Relaxed surfaces of Mo3V2H (I-4m2)

Miller indices refer to the conventional cell with roughly a = 3.1 Å, c = 15.6 Å. A slab's termination, or an adsorbate's site, needn't be the most stable one. Unless it was free, the lattice is the bulk crystal's, which may come from another functional.

A (001) slab (4 H, 12 Mo and 8 V atoms), relaxed in r2SCAN:
24
Lattice="4.4077 0 0 0 4.4077 0 0 0 30.1675" pbc="T T F"
H 1.102 1.102 6.96
V 2.04 0.163 8.187
V 0.163 2.04 8.187
Mo 0.006 0.006 9.604
Mo 2.198 2.198 9.604
Mo 2.203 0.001 11.191
Mo 0.001 2.203 11.191
Mo 0.004 0.004 12.767
Mo 2.2 2.2 12.767
V 2.2 0.004 14.263
V 0.004 2.2 14.263
H 3.306 1.102 15.084
H 1.102 3.306 15.084
V 2.208 2.208 15.904
V 4.404 4.404 15.904
Mo 4.404 2.208 17.4
Mo 2.208 4.404 17.4
Mo 2.205 2.205 18.977
Mo 4.407 4.407 18.977
Mo 4.402 2.21 20.564
Mo 2.21 4.402 20.564
V 2.367 2.367 21.981
V 4.244 4.244 21.981
H 3.306 3.306 23.207

A (001) slab (2 H, 6 Mo and 4 V atoms), relaxed in r2SCAN with the first 5 atoms held:
12
Lattice="3.1167 0 0 0 3.1167 0 0 0 29.3501" pbc="T T F"
Mo 0 0 12.76
V 1.558 1.558 14.266
H 1.558 0 15.084
V 0 0 15.901
Mo 1.558 1.558 17.407
H 0 1.558 7.202
V 1.558 1.558 8.166
Mo 0 0 9.606
Mo 1.558 1.558 11.174
Mo 0 0 18.978
Mo 1.558 1.558 20.602
V 0 0 21.915

A (105) slab (5 H, 15 Mo and 10 V atoms), relaxed in r2SCAN with the first 12 atoms held:
30
Lattice="3.1167 0 0 -1.5584 11.0206 0 0 0 23.9745" pbc="T T F"
H 1.558 0.552 10.072
Mo 0 2.195 11.715
Mo 1.558 4.41 11.725
Mo 0 6.625 11.736
V 1.558 8.791 11.698
V 1.558 0.029 11.752
H 0 9.369 12.276
Mo 1.558 2.206 13.929
Mo 0 4.421 13.94
V 1.558 6.588 13.902
Mo 1.558 11.012 13.919
V 0 8.846 13.956
H 1.558 2.76 6.51
Mo 1.558 0.002 7.373
Mo 0 6.602 7.388
Mo 1.558 8.844 7.386
V 0 2.174 7.463
V 1.559 4.39 7.467
V 1.558 2.215 9.53
Mo 0 4.38 9.502
Mo 1.558 6.62 9.507
Mo 0 8.846 9.519
V 1.558 11 9.48
H 0 7.155 14.424
Mo 0 2.159 16.046
V 1.558 4.46 16.044
Mo 1.558 8.81 16.019
V 0 6.625 16.06
Mo 0 10.985 16.086
H 0 5.028 17.02

A (103) slab (5 H, 15 Mo and 10 V atoms), relaxed in r2SCAN with the first 11 atoms held:
30
Lattice="3.1167 0 0 -1.5584 9.0884 0 0 0 27.4167" pbc="T T F"
H 1.558 0.135 11.44
Mo 0 6.43 11.582
Mo 1.558 4.279 12.109
Mo 0 2.128 12.635
V 1.558 0.035 13.197
V 1.558 6.919 13.693
H 0 7.621 14.113
Mo 0 4.826 14.254
Mo 1.558 2.676 14.781
Mo 0 0.525 15.308
V 0 7.52 15.87
H 1.558 1.372 7.431
Mo 0 5.087 7.453
V 1.558 3.215 7.982
V 0 1.071 8.521
Mo -0.001 8.075 8.902
Mo 1.558 5.885 9.376
Mo 0 3.702 10.004
V 1.558 1.61 10.518
V 1.559 8.511 10.983
V 1.558 5.336 16.376
H 0 6.037 16.839
Mo 0 3.233 16.935
Mo 1.558 1.084 17.438
Mo 1.558 7.981 18.018
V 0 5.849 18.553
V 1.559 3.772 18.949
Mo 0 1.541 19.562
H 0 4.447 19.823
Mo 0 8.687 19.979

A (110) slab (10 H, 30 Mo and 20 V atoms), relaxed in r2SCAN with the first 14 atoms held:
60
Lattice="8.0994 0 0 2.3987 8.4828 0 0 0 25.5992" pbc="T T F"
H 4.649 2.121 11.698
H 5.849 6.362 11.698
Mo 6.585 0.428 12.8
V 3.563 1.283 12.8
Mo 0.6 2.121 12.8
V 5.736 2.959 12.8
Mo 2.713 3.813 12.8
Mo 7.785 4.67 12.8
V 4.762 5.524 12.8
Mo 1.799 6.362 12.8
V 6.935 7.2 12.8
Mo 3.913 8.055 12.8
H 4.05 0 13.902
H 5.249 4.241 13.902
H 5.292 7.055 7.462
Mo 3.924 8.065 8.436
Mo 6.593 0.432 8.461
V 3.604 1.41 8.51
Mo 0.6 2.118 8.451
V 5.708 2.878 8.498
Mo 2.721 3.82 8.455
Mo 7.782 4.67 8.458
V 4.811 5.586 8.499
Mo 1.797 6.356 8.461
V 6.923 7.098 8.475
H 6.453 8.475 9.438
H 5.249 4.231 9.486
Mo 8.099 0.005 10.585
V 5.128 0.832 10.59
Mo 2.113 1.703 10.586
Mo 7.183 2.541 10.59
V 4.164 3.407 10.607
Mo 1.201 4.242 10.579
V 6.333 5.077 10.6
Mo 3.317 5.944 10.585
Mo 8.387 6.781 10.593
V 5.369 7.651 10.594
Mo 0.001 0.003 15.014
V 5.134 0.846 15.004
Mo 2.11 1.685 15.007
Mo 7.193 2.557 15.015
V 4.168 3.394 15.008
Mo 1.2 4.242 15.02
V 6.337 5.083 14.993
Mo 3.308 5.927 15.008
Mo 8.385 6.801 15.013
V 5.362 7.641 15
H 5.848 6.355 16.116
H 4.64 2.115 16.159
V 3.526 1.183 17.123
Mo 0.608 2.117 17.145
V 5.762 3.089 17.088
Mo 2.724 3.818 17.143
Mo 7.78 4.679 17.145
V 4.736 5.447 17.099
Mo 9.888 6.357 17.139
V 6.935 7.278 17.1
Mo 3.899 8.054 17.139
Mo 6.586 0.443 17.166
H 4.892 0.297 18.139

A (1 1 10) slab (8 H, 24 Mo and 16 V atoms), relaxed in r2SCAN:
48
Lattice="4.4077 0 0 0 13.4969 0 0 0 23.5505" pbc="T T F"
H 3.291 2.957 7
H 1.828 1.302 7.343
Mo 4.397 7.156 7.468
Mo 4.383 9.883 7.473
Mo 4.396 12.534 7.513
V 4.374 1.593 7.588
V 4.364 4.39 7.553
V 2.182 2.641 8.568
Mo 2.189 5.368 8.584
Mo 2.183 8.091 8.558
Mo 2.181 10.799 8.584
V 2.171 13.484 8.597
Mo 4.406 3.592 9.813
Mo 4.398 6.331 9.836
Mo 4.382 9.055 9.839
V 4.385 11.731 9.798
V 0.031 0.935 9.859
H 3.267 13.109 9.924
Mo 2.195 1.803 11.092
Mo 2.198 4.508 11.108
Mo 2.19 7.22 11.109
V 2.17 9.902 11.06
H 1.045 11.269 11.155
V 2.178 12.61 11.154
Mo 4.402 2.69 12.405
Mo 4.399 5.396 12.421
V 4.382 8.085 12.359
H 3.249 9.427 12.358
Mo 4.394 13.476 12.404
V 4.374 10.794 12.453
H 1.063 7.587 13.589
Mo 2.194 0.868 13.677
Mo 2.202 3.607 13.7
V 2.235 6.264 13.654
V 2.181 8.964 13.715
Mo 2.178 11.64 13.674
Mo 4.393 1.83 14.929
V 4.386 4.558 14.945
V 4.375 7.212 14.916
Mo 4.385 9.897 14.929
Mo 4.387 12.605 14.955
V 2.17 5.606 15.925
Mo 2.193 0.043 16.045
V 2.16 2.809 15.96
Mo 2.192 8.161 16
Mo 2.179 10.813 16.04
H 4.031 5.897 16.17
H 1.088 4.242 16.513

A (107) slab (6 H, 18 Mo and 12 V atoms), relaxed in r2SCAN with the first 14 atoms held:
36
Lattice="3.1167 0 0 -1.5584 13.4066 0 0 0 25.0267" pbc="T T F"
V 0 13.388 10.489
V 0 2.2 10.914
H 0 0.456 11.154
Mo 1.558 4.343 11.233
Mo 0 6.526 11.607
Mo 1.558 8.708 11.982
V 0 10.852 12.301
V 1.558 13.07 12.726
Mo 1.558 1.807 13.045
H 1.558 11.327 12.966
Mo 0 3.99 13.419
Mo 1.558 6.172 13.794
V 0 8.316 14.113
V 1.558 10.534 14.537
H -0.001 5.381 7.361
V 0 7.15 7.605
Mo 1.558 9.412 7.734
H 0 3.032 7.959
Mo 0 11.625 8.066
Mo 0 0.361 8.394
V 1.559 2.453 8.87
V 0 4.63 8.995
Mo 1.558 6.85 9.463
Mo 0 9.097 9.796
Mo 1.558 11.283 10.177
H 1.558 8.794 14.695
Mo 0 12.651 14.85
Mo 0 1.425 15.187
Mo 1.558 3.638 15.642
V 0 5.91 15.944
V 1.559 8.041 16.243
Mo 0.001 10.157 16.601
H 1.559 6.36 16.968
Mo 1.558 12.273 16.97
Mo 1.559 1.081 17.323
V 0.001 3.052 17.559

A (114) slab (12 H, 36 Mo and 24 V atoms), relaxed in r2SCAN:
72
Lattice="4.4077 0 0 0 17.9076 0 0 0 26.0899" pbc="T T F"
H 3.579 4.521 7.715
Mo 2.196 6.54 7.723
Mo 4.352 15.436 7.732
H 1.943 2.466 7.977
H 4.258 11.443 7.954
V 4.365 2.703 8.228
V 2.162 11.637 8.214
Mo 4.378 7.868 8.346
Mo 2.15 16.796 8.352
V 2.154 4.076 8.816
V 4.35 13.051 8.821
Mo 4.363 0.281 9.074
Mo 2.165 9.258 9.068
Mo 4.373 5.376 9.351
Mo 2.149 14.342 9.384
V 2.129 1.648 9.674
V 4.328 10.614 9.669
Mo 2.161 6.789 10.144
Mo 4.352 15.735 10.157
V 4.383 2.983 10.542
V 2.176 11.94 10.529
Mo 4.361 8.152 10.909
Mo 2.147 17.099 10.915
H 3.191 1.758 11.087
H 0.996 10.712 11.073
Mo 2.148 4.326 11.309
Mo 4.35 13.281 11.311
V 4.346 0.513 11.657
V 2.148 9.47 11.654
Mo 4.359 5.699 12.075
Mo 2.147 14.654 12.08
V 2.147 1.916 12.488
V 4.352 10.87 12.475
Mo 2.154 7.079 12.862
Mo 4.352 16.036 12.871
H 1.02 0.675 13.043
H 3.224 9.638 13.047
Mo 4.358 3.234 13.228
Mo 2.149 12.185 13.219
V 4.351 8.397 13.602
V 2.148 17.351 13.615
Mo 2.155 4.615 14.015
Mo 4.351 13.567 14.01
V 4.351 0.843 14.436
V 2.143 9.8 14.433
Mo 4.352 5.987 14.781
Mo 2.146 14.94 14.779
H 0.987 8.555 15.003
H 3.2 17.509 15.017
Mo 2.157 2.162 15.18
Mo 4.351 11.122 15.175
V 2.179 7.33 15.548
V 4.38 16.281 15.561
Mo 4.365 3.524 15.946
Mo 2.148 12.486 15.933
V 4.333 8.665 16.416
V 2.125 17.607 16.421
Mo 2.169 4.937 16.739
Mo 4.353 13.879 16.706
Mo 4.369 1.055 17.022
Mo 2.159 10.033 17.016
V 4.358 6.238 17.274
V 2.146 15.17 17.269
Mo 2.174 2.446 17.744
Mo 4.354 11.425 17.738
V 2.161 7.611 17.862
V 4.365 16.584 17.876
H 4.147 7.848 18.113
H 2.054 16.778 18.136
Mo 4.4 3.774 18.367
H 1.375 5.792 18.374
Mo 2.148 12.785 18.358

A (118) slab (14 H, 42 Mo and 28 V atoms), relaxed in r2SCAN:
84
Lattice="4.4077 0 0 0 23.5333 0 0 0 24.7982" pbc="T T F"
H 1.953 1.672 7.511
H 4.208 13.46 7.501
V 4.376 1.872 7.849
V 2.193 13.653 7.832
H 3.382 4.078 7.915
Mo 2.175 11.173 7.953
Mo 4.372 22.908 7.96
Mo 2.156 8.503 8.181
Mo 4.356 20.249 8.185
Mo 2.202 5.762 8.437
Mo 4.37 17.497 8.439
V 2.149 2.992 8.785
V 4.367 14.768 8.796
V 2.133 0.407 8.943
V 4.348 12.183 8.944
Mo 4.366 9.525 9.194
Mo 2.155 21.266 9.195
Mo 4.372 6.826 9.44
Mo 2.156 18.57 9.443
Mo 4.39 4.073 9.655
Mo 2.169 15.852 9.68
V 4.403 1.455 10.117
V 2.206 13.236 10.103
H 3.227 0.148 10.293
V 2.161 10.561 10.32
H 1.035 11.931 10.294
V 4.356 22.312 10.324
Mo 2.158 7.915 10.608
Mo 4.357 19.661 10.612
Mo 2.164 5.187 10.883
Mo 4.367 16.946 10.888
Mo 2.159 2.474 11.235
Mo 4.367 14.246 11.23
V 4.352 11.58 11.57
V 2.149 23.34 11.583
V 4.344 8.872 11.745
H 3.229 10.243 11.716
V 2.139 20.628 11.748
H 1.025 22.001 11.716
Mo 4.364 6.211 12.059
Mo 2.16 17.972 12.064
Mo 4.365 3.511 12.399
Mo 2.161 15.278 12.399
Mo 4.364 0.811 12.739
Mo 2.16 12.584 12.734
V 2.139 9.928 13.05
H 1.025 8.555 13.082
H 3.229 20.312 13.082
V 4.344 21.684 13.053
V 2.149 7.216 13.215
V 4.352 18.976 13.228
Mo 2.159 4.549 13.564
Mo 4.367 16.309 13.568
Mo 2.164 1.836 13.915
Mo 4.367 13.61 13.91
Mo 4.357 10.895 14.186
Mo 2.158 22.641 14.19
H 3.227 6.874 14.505
V 4.356 8.243 14.474
H 1.035 18.625 14.504
V 2.161 19.995 14.479
V 4.403 5.567 14.681
V 2.206 17.32 14.695
Mo 4.39 2.949 15.143
Mo 2.169 14.704 15.119
Mo 4.372 0.196 15.358
Mo 2.156 11.986 15.355
Mo 2.155 9.29 15.603
Mo 4.366 21.031 15.604
V 2.133 6.615 15.856
V 4.348 18.372 15.854
V 2.149 4.03 16.013
V 4.367 15.788 16.002
Mo 2.202 1.26 16.362
Mo 4.37 13.059 16.359
Mo 4.356 10.307 16.613
Mo 2.156 22.053 16.618
Mo 4.372 7.647 16.839
Mo 2.175 19.382 16.845
H 3.382 2.945 16.883
V 4.376 5.15 16.949
V 2.193 16.903 16.966
H 1.953 5.35 17.287
H 4.208 17.095 17.298

A (215) slab (8 H, 24 Mo and 16 V atoms), relaxed in r2SCAN with the first 24 atoms held:
48
Lattice="6.9692 0 0 -3.4846 8.5373 0 0 0 23.8208" pbc="T T F"
H -0.697 5.833 9.835
Mo 0.697 3.428 10.147
V -2.091 6.864 10.137
Mo 5.575 1.707 10.153
V 2.788 5.087 10.169
Mo 0 8.523 10.159
H 3.485 6.402 11.107
Mo 0.697 0.555 11.431
Mo 2.788 2.276 11.425
Mo 4.878 3.997 11.419
V 0 5.656 11.441
V 2.091 7.433 11.41
H 0.697 6.971 12.38
Mo 4.878 1.124 12.704
Mo 0 2.845 12.698
Mo 2.091 4.565 12.692
V 4.181 6.225 12.713
V -0.697 8.002 12.682
H -2.091 7.54 13.652
V 0 0.033 13.955
Mo 2.091 1.693 13.976
Mo 4.181 3.413 13.97
Mo -0.697 5.134 13.964
V 1.394 6.794 13.986
H -1.86 5.47 7.305
H 1.614 5.686 7.336
Mo 4.083 0.493 7.793
Mo -0.762 2.224 7.786
Mo -1.453 7.305 7.83
V 1.311 3.954 7.885
V 3.38 5.614 7.905
Mo 1.345 1.121 8.877
Mo 3.426 2.833 8.885
V -1.431 4.461 8.89
V 0.727 6.249 8.923
Mo 2.762 7.923 8.904
H 2.037 8.226 14.838
V 4.13 0.647 15.225
Mo 3.518 5.743 15.22
V -1.349 7.425 15.207
Mo -0.659 2.308 15.257
Mo 1.446 4.004 15.263
V 1.514 1.141 16.258
Mo 3.537 2.906 16.343
Mo -1.307 4.653 16.332
Mo 0.759 6.379 16.301
V 2.934 8.003 16.279
H -0.44 8.295 16.562

A (116) slab (7 H, 21 Mo and 14 V atoms), relaxed in r2SCAN with the first 15 atoms held:
42
Lattice="4.4077 0 0 0 10.2203 0 0 0 26.0327" pbc="T T F"
V 2.204 0.923 10.963
Mo 0 4.743 11.314
Mo 2.204 8.569 11.669
V 0 2.169 12.02
H 3.306 0.833 12.332
Mo 2.204 5.943 12.332
V 0 9.717 12.643
Mo 2.204 3.318 12.994
Mo 0 7.143 13.35
V 2.204 0.744 13.701
Mo 0 4.518 14.012
H 1.102 9.628 14.012
V 2.204 8.292 14.324
Mo 0 1.892 14.675
Mo 2.204 5.718 15.03
Mo 0.012 0.051 7.545
H 4.188 3.542 7.687
H 1.373 5.69 7.812
V 2.207 3.746 8.008
Mo 0.035 7.665 8.088
Mo 2.222 1.141 8.438
V 4.397 4.976 8.817
Mo 2.221 8.772 8.97
V 4.379 2.441 9.21
Mo 2.217 6.131 9.572
Mo 0.006 10.022 9.989
V 2.229 3.58 10.31
H 1.051 2.255 10.608
Mo 0.003 7.391 10.62
V 0.005 9.533 15.427
Mo 2.208 3.088 15.721
H 3.297 8.179 15.653
V 0.043 6.902 16.015
Mo 2.21 0.423 16.423
Mo 0.008 4.345 16.759
V 2.189 8.071 17.013
Mo 0 1.691 17.301
V 2.211 5.53 17.507
Mo 0.02 9.28 17.868
Mo 2.215 2.901 18.146
V 0.021 6.808 18.306
H 2.106 7.011 18.608

A (112) slab (5 H, 15 Mo and 10 V atoms), relaxed in r2SCAN:
30
Lattice="4.4077 0 0 0 8.0994 0 0 0 24.7386" pbc="T T F"
V 4.368 3.922 7.596
Mo 2.221 5.438 7.835
H 3.028 2.173 7.947
Mo 0.031 6.924 8.216
Mo 2.237 0.371 8.586
V 0.003 1.781 9.085
V 2.263 3.342 9.321
Mo 0.016 4.773 9.814
Mo 2.226 6.3 10.231
H 1.174 2.334 10.28
Mo 0.025 7.816 10.655
V 2.22 1.136 11.059
V 0.019 2.707 11.547
Mo 2.227 4.181 11.923
H 3.281 1.651 12.369
Mo 0.02 5.701 12.369
Mo 2.227 7.22 12.815
V 0.019 0.595 13.192
V 2.22 2.166 13.68
Mo 0.025 3.585 14.084
H 1.174 0.968 14.458
Mo 2.226 5.102 14.508
Mo 0.016 6.629 14.924
V 2.263 8.059 15.417
V 0.003 1.521 15.653
Mo 2.237 2.931 16.152
Mo 0.031 4.477 16.522
H 3.028 1.129 16.792
Mo 2.221 5.963 16.903
V 4.368 7.48 17.143

A (102) slab (8 H, 24 Mo and 16 V atoms), relaxed in r2SCAN with the first 19 atoms held:
48
Lattice="3.1167 0 0 0 16.7877 0 0 0 25.852" pbc="T T F"
Mo 0 3.461 10.743
V 1.558 8.36 11.024
H 0 9.119 11.327
Mo 0 13.316 11.327
V 1.558 1.484 11.631
Mo 0 6.383 11.912
Mo 1.558 11.276 12.19
V 0 16.175 12.471
H 1.558 0.147 12.774
Mo 1.558 4.343 12.774
V 0 9.299 13.078
Mo 1.558 14.198 13.358
Mo 0 2.304 13.637
V 1.558 7.203 13.918
H 0 7.962 14.221
Mo 0 12.159 14.221
V 1.558 0.327 14.525
Mo 0 5.226 14.805
Mo 1.558 10.119 15.084
H 0 9.422 7.26
V 0 11.381 7.63
Mo 1.558 16.411 7.739
Mo 0 4.495 7.989
V 1.558 9.569 8.332
Mo 0 14.558 8.419
V 1.558 2.747 8.706
Mo 0 7.582 9.017
Mo 1.558 12.405 9.27
V 0 0.544 9.566
Mo 1.558 5.528 9.832
H 1.558 1.381 9.873
V 0 10.443 10.224
Mo 1.558 15.352 10.474
V 0 15.028 15.335
Mo 1.558 3.192 15.643
H 1.558 15.788 15.687
V 0 8.101 16.002
Mo 1.558 13.028 16.271
Mo 0 1.137 16.567
V 1.558 6.05 16.759
Mo 0 10.921 17.136
V 1.558 15.874 17.413
H 0 6.941 17.532
Mo 0 4.006 17.666
Mo 1.558 9.048 17.787
V 0 14.081 18.032
Mo 1.558 2.143 18.392
H 1.558 14.802 18.93
